Relaxed point defects in Bi3SbTe6 (P21/m)

Each is one defect in a periodic cell, named by the atoms that it adds and removes. Nearby atoms may have rearranged, and its site needn't be the most stable one. Unless it was free, the lattice is the bulk crystal's, which may come from another functional.

One interstitial Te atom (Bi18Sb6Te37), relaxed in HSE06:
61
Lattice="13.0187 0 -0.0185 0 13.0211 0 -4.3224 0 12.6018" pbc="T T T"
Sb 10.657 9.806 0.344
Sb 10.642 1.115 0.355
Sb 10.578 5.46 0.372
Te 4.803 1.026 0.797
Te 4.8 9.709 0.789
Te 4.766 5.374 0.92
Te 12.215 3.265 1.473
Te 12.225 7.586 1.467
Te 12.26 11.934 1.476
Bi 6.973 11.858 1.589
Bi 6.926 3.17 1.745
Bi 6.932 7.544 1.762
Te 8.943 0.993 2.588
Te 8.93 5.369 2.649
Te 8.953 9.75 2.578
Te 1.906 1.145 3.318
Te 1.907 9.714 3.329
Te 1.996 5.434 3.364
Bi -0.85 9.8 4.25
Bi -0.848 1.162 4.252
Bi -0.784 5.477 4.264
Te 5.554 0.31 4.423
Te 5.525 10.502 4.377
Te 5.677 3.482 5.004
Te 5.692 7.28 5.047
Bi 2.735 11.944 5.35
Bi 2.672 3.276 5.536
Bi 2.669 7.578 5.554
Te -0.279 11.973 6.183
Te -0.429 3.3 6.259
Te -0.432 7.629 6.256
Te 9.094 1.079 6.359
Te 9.02 5.36 6.412
Te 9.101 9.656 6.351
Bi 6.043 9.554 7.189
Bi 6.052 1.214 7.255
Bi 6.043 5.367 7.441
Te 3.035 1.04 7.68
Te 3.036 9.805 7.67
Te 2.975 5.409 7.78
Bi 9.511 11.87 8.287
Bi 9.593 3.2 8.373
Bi 9.564 7.523 8.366
Te 6.733 11.889 9.187
Te 6.849 7.543 9.493
Te 6.905 3.207 9.55
Te -0.161 3.212 9.911
Te -0.171 7.492 9.909
Te -0.168 11.87 9.864
Bi 1.836 1.033 10.744
Bi 1.821 9.696 10.742
Bi 1.831 5.37 10.871
Te -3.404 0.979 11.091
Te -3.415 5.326 11.132
Te -3.417 9.683 11.083
Te 4.005 11.857 11.581
Te 3.967 3.185 11.732
Te 3.961 7.534 11.744
Sb -1.774 3.104 12.203
Sb -1.779 7.462 12.206
Sb -1.773 11.796 12.164

One interstitial Te atom (Bi18Sb6Te37, charge -2), relaxed in HSE06:
61
Lattice="13.0187 0 -0.0185 0 13.0211 0 -4.3224 0 12.6018" pbc="T T T"
Sb 10.193 10.245 0.011
Sb 10.429 5.013 0.212
Sb 10.62 0.103 0.401
Te 4.56 9.487 0.835
Te 4.476 0.978 0.915
Te 4.715 5.232 0.92
Te 12.478 6.68 1.295
Te 12.191 3.241 1.52
Te -0.489 9.479 1.482
Bi 6.884 3.018 1.715
Bi 6.85 7.427 1.669
Bi 6.635 11.752 1.692
Te -0.178 12.568 2.005
Te 8.834 9.732 2.402
Te 8.857 0.656 2.534
Te 8.864 5.208 2.528
Te 2.192 5.55 3.636
Te 2.17 1.463 3.741
Te 2.143 10.105 3.692
Bi -0.668 5.5 4.209
Bi -0.718 10.267 4.401
Bi -0.665 1.441 4.522
Te 5.635 3.375 4.901
Te 5.621 7.693 4.859
Te 5.65 12.06 4.883
Bi 2.667 7.809 5.706
Bi 2.734 12.239 5.841
Bi 2.739 3.518 5.917
Te 9.125 5.528 6.13
Te -0.461 7.808 6.141
Te 9.11 9.947 6.123
Te 9.145 1.189 6.174
Te -0.321 3.629 6.561
Te -0.287 12.411 6.6
Bi 6.089 9.885 7.046
Bi 6.133 1.252 7.069
Bi 6.126 5.58 7.064
Te 3.167 9.953 7.921
Te 3.245 5.765 8.014
Te 3.263 1.319 8.058
Bi 9.602 3.437 8.15
Bi 9.644 7.778 8.055
Bi 9.573 12.082 8.184
Te 6.829 3.342 9.186
Te 6.907 7.698 9.158
Te 6.796 12.013 9.188
Te -0.291 7.258 9.739
Te -0.369 11.734 9.925
Te -0.475 3.162 9.997
Bi 1.433 1.014 10.84
Te -3.651 5.245 10.846
Bi 1.613 9.512 10.779
Te -3.479 9.6 10.847
Bi 1.765 5.212 10.869
Te -3.607 0.875 11.051
Te 3.454 11.807 11.531
Te 3.786 2.972 11.647
Te 3.793 7.394 11.608
Sb -1.947 7.338 11.972
Sb -2.202 3.096 12.24
Sb -1.972 11.734 12.214

One interstitial Te atom (Bi18Sb6Te37, charge -4), relaxed in HSE06:
61
Lattice="13.0187 0 -0.0185 0 13.0211 0 -4.3224 0 12.6018" pbc="T T T"
Sb 10.401 5.846 0.206
Te 4.326 5.286 0.65
Te 4.543 9.902 0.744
Te 4.698 1.193 0.755
Sb 10.533 10.274 0.939
Sb 10.887 1.631 1.126
Te 12.332 4.012 1.231
Bi 6.442 7.531 1.443
Te 12.003 7.798 1.474
Te 0.07 11.458 1.601
Bi 6.831 3.397 1.706
Bi 6.885 11.784 1.831
Te 8.706 5.738 2.465
Te 8.258 9.299 2.717
Te 9.716 12.146 2.935
Te 9.132 2.291 3.196
Te 2.403 1.01 3.345
Bi -0.522 0.649 3.537
Te 2.022 5.408 3.49
Te 2.239 9.442 3.621
Bi -0.831 5.318 4.207
Bi -0.599 9.649 4.341
Te 5.578 7.416 4.819
Te 5.622 3.18 4.857
Te 5.711 11.883 4.87
Bi 2.54 3.097 5.543
Bi 2.681 11.812 5.629
Bi 2.676 7.398 5.766
Te -0.514 2.991 5.933
Te 9.106 5.286 6.201
Te -0.418 7.421 6.335
Te 9.212 9.777 6.281
Te -0.314 11.79 6.257
Te 9.137 0.934 6.366
Bi 6.071 1.004 7.034
Bi 6.085 5.297 7.041
Bi 6.161 9.66 6.986
Te 3.065 0.977 7.726
Te 3.197 9.71 7.837
Te 3.158 5.116 7.924
Bi 9.579 7.469 8.185
Bi 9.528 3.129 8.278
Bi 9.447 11.872 8.449
Te 6.762 3.179 9.229
Te 6.795 7.532 9.161
Te 6.619 11.784 9.169
Te -0.272 3.286 9.691
Te -0.255 12.159 9.723
Te -0.261 7.669 9.814
Bi 1.754 5.415 10.707
Bi 1.683 9.94 10.704
Bi 1.793 1.139 10.797
Te -3.502 5.528 10.902
Te -3.641 1.015 10.984
Te -3.497 9.789 10.997
Te 3.687 7.753 11.538
Te 3.885 3.343 11.712
Te 3.774 11.998 11.695
Sb -1.797 3.298 12.04
Sb -1.909 11.984 12.042
Sb -1.861 7.577 12.097

One interstitial Te atom (Bi18Sb6Te37, charge -1, atomic moments summing to 0.6 μB), relaxed in HSE06:
61
Lattice="13.0187 0 -0.0185 0 13.0211 0 -4.3224 0 12.6018" pbc="T T T"
Sb 10.564 1.229 0.349
Sb 10.593 9.883 0.348
Sb 10.601 5.564 0.417
Te 4.591 5.444 0.747
Te 4.729 1.135 0.779
Te 4.722 9.815 0.873
Te 12.147 12.042 1.385
Te 12.175 3.315 1.515
Bi 6.906 3.343 1.581
Te 12.146 7.706 1.57
Bi 6.819 7.555 1.662
Bi 6.857 11.986 1.66
Te 8.787 1.257 2.545
Te 8.848 5.468 2.614
Te 8.789 9.748 2.557
Te 2.1 1.064 3.269
Te 1.96 5.443 3.272
Te 1.881 9.757 3.336
Bi -0.702 1.027 4.264
Bi -0.743 5.423 4.394
Te 9.788 11.911 4.39
Bi -0.812 9.803 4.648
Te 5.758 3.213 4.778
Te 5.751 7.554 4.801
Te 5.821 11.881 4.797
Bi 2.741 3.228 5.425
Bi 2.812 11.895 5.379
Bi 2.722 7.574 5.456
Te -0.292 3.2 6.267
Te -0.142 12.05 6.392
Te 9.279 1.056 6.482
Te 9.247 5.39 6.484
Te -0.206 7.433 6.457
Te 9.307 9.607 6.538
Bi 6.122 1.053 6.984
Bi 6.115 5.375 6.985
Bi 6.112 9.699 7.021
Te 3.119 1.07 7.609
Te 3.127 5.396 7.649
Te 3.131 9.75 7.652
Bi 9.455 3.234 8.521
Bi 9.453 11.857 8.51
Bi 9.415 7.492 8.586
Te 6.613 3.213 9.201
Te 6.558 7.516 9.216
Te 6.618 11.887 9.188
Te -0.327 3.264 9.908
Te -0.294 11.95 9.948
Te -0.379 7.696 10.012
Bi 1.774 1.147 10.748
Bi 1.694 5.477 10.701
Bi 1.747 9.78 10.835
Te -3.509 1.054 11.168
Te -3.537 9.744 11.193
Te -3.526 5.38 11.255
Te 3.861 3.36 11.509
Te 3.867 7.579 11.625
Te 3.906 11.968 11.631
Sb -1.829 3.21 12.295
Sb -1.881 11.896 12.258
Sb -1.921 7.516 12.363
